Relaxed structures: F-43m NbFeSb(110) on Fd-3m Ge(110)

1 cell of NbFeSb(110) on 1 of Ge(110), with [1-10] along [1-10]; the film is strained by −4.3% and −4.3% in the plane and +3.7% along its normal. The learned potential PET-MAD placed the film on the substrate, for up to three pairs of terminations. DFT then relaxed up to 6 Å on each side of the interface, with the rest of the substrate held and the rest of the film rigid, and the same atoms of each slab alone.

The interface (11 Fe, 22 Ge, 2 H, 11 Nb and 11 Sb atoms), relaxed in r2SCAN+rVV10:
57
Lattice="4.0008 0 0 0 5.658 0 0 0 60.48" pbc="T T F"
H 0.011 1.942 7.612
H 2.002 5.136 7.608
Ge 0.004 2.852 8.854
Ge 2.004 4.229 8.854
Ge 2.004 0.001 10.825
Ge 0.004 1.418 10.825
Ge 0.002 2.829 12.828
Ge 2.003 4.246 12.827
Ge 2 0 14.828
Ge 0 1.415 14.828
Ge 0 2.829 16.828
Ge 2 4.244 16.828
Ge 2 0 18.829
Ge 0 1.415 18.829
Ge 0 2.829 20.829
Ge 2 4.244 20.829
Ge 2 0 22.83
Ge 0 1.415 22.83
Ge 3.998 2.826 24.844
Ge 1.998 4.242 24.822
Ge 1.997 0.065 26.774
Ge 3.997 1.47 26.891
Ge 1.995 4.252 28.695
Ge 3.996 2.717 29.001
Sb 1.995 0.193 30.95
Nb 1.995 3.019 31.011
Fe 3.995 1.685 31.095
Nb 3.995 0.208 33.137
Fe 1.995 4.482 33.138
Sb 3.995 3.022 33.199
Sb 1.995 0.186 35.316
Fe 3.995 1.662 35.343
Nb 1.994 3.047 35.342
Nb 3.995 0.224 37.494
Sb 3.995 3.021 37.495
Fe 1.994 4.489 37.495
Sb 1.994 0.192 39.661
Fe 3.994 1.659 39.661
Nb 1.995 3.053 39.66
Nb 3.995 0.224 41.826
Sb 3.995 3.021 41.828
Fe 1.994 4.489 41.827
Sb 1.994 0.192 43.994
Fe 3.994 1.659 43.993
Nb 1.995 3.053 43.992
Nb 3.995 0.224 46.158
Sb 3.995 3.021 46.16
Fe 1.994 4.489 46.159
Fe 3.994 1.648 48.289
Nb 1.996 3.046 48.292
Sb 1.993 0.183 48.352
Sb 3.994 3.02 50.418
Fe 1.993 4.459 50.484
Nb 3.994 0.209 50.562
Fe 3.994 1.669 52.49
Nb 1.992 3.008 52.547
Sb 1.992 0.13 52.854

The strained slab of F-43m NbFeSb(110) alone (11 Fe, 11 Nb and 11 Sb atoms), relaxed in r2SCAN+rVV10:
33
Lattice="4.0008 0 0 0 5.658 0 0 0 35.84" pbc="T T F"
Sb 1.994 0.164 6.85
Fe 3.994 1.728 7.248
Nb 1.994 3.078 7.228
Nb 3.995 0.319 9.171
Fe 1.994 4.539 9.22
Sb 3.994 3.115 9.333
Sb 1.994 0.246 11.392
Fe 3.995 1.724 11.439
Nb 1.994 3.108 11.45
Nb 3.995 0.285 13.587
Sb 3.994 3.082 13.589
Fe 1.994 4.55 13.588
Sb 1.994 0.253 15.755
Fe 3.994 1.721 15.754
Nb 1.995 3.114 15.753
Nb 3.995 0.285 17.919
Sb 3.994 3.082 17.921
Fe 1.994 4.55 17.92
Sb 1.994 0.253 20.087
Fe 3.994 1.721 20.086
Nb 1.995 3.114 20.085
Nb 3.995 0.285 22.252
Sb 3.994 3.082 22.253
Fe 1.994 4.55 22.252
Sb 1.993 0.244 24.445
Fe 3.994 1.71 24.382
Nb 1.995 3.107 24.385
Sb 3.993 3.081 26.511
Fe 1.992 4.52 26.577
Nb 3.994 0.271 26.655
Fe 3.994 1.73 28.583
Nb 1.992 3.069 28.64
Sb 1.991 0.191 28.947
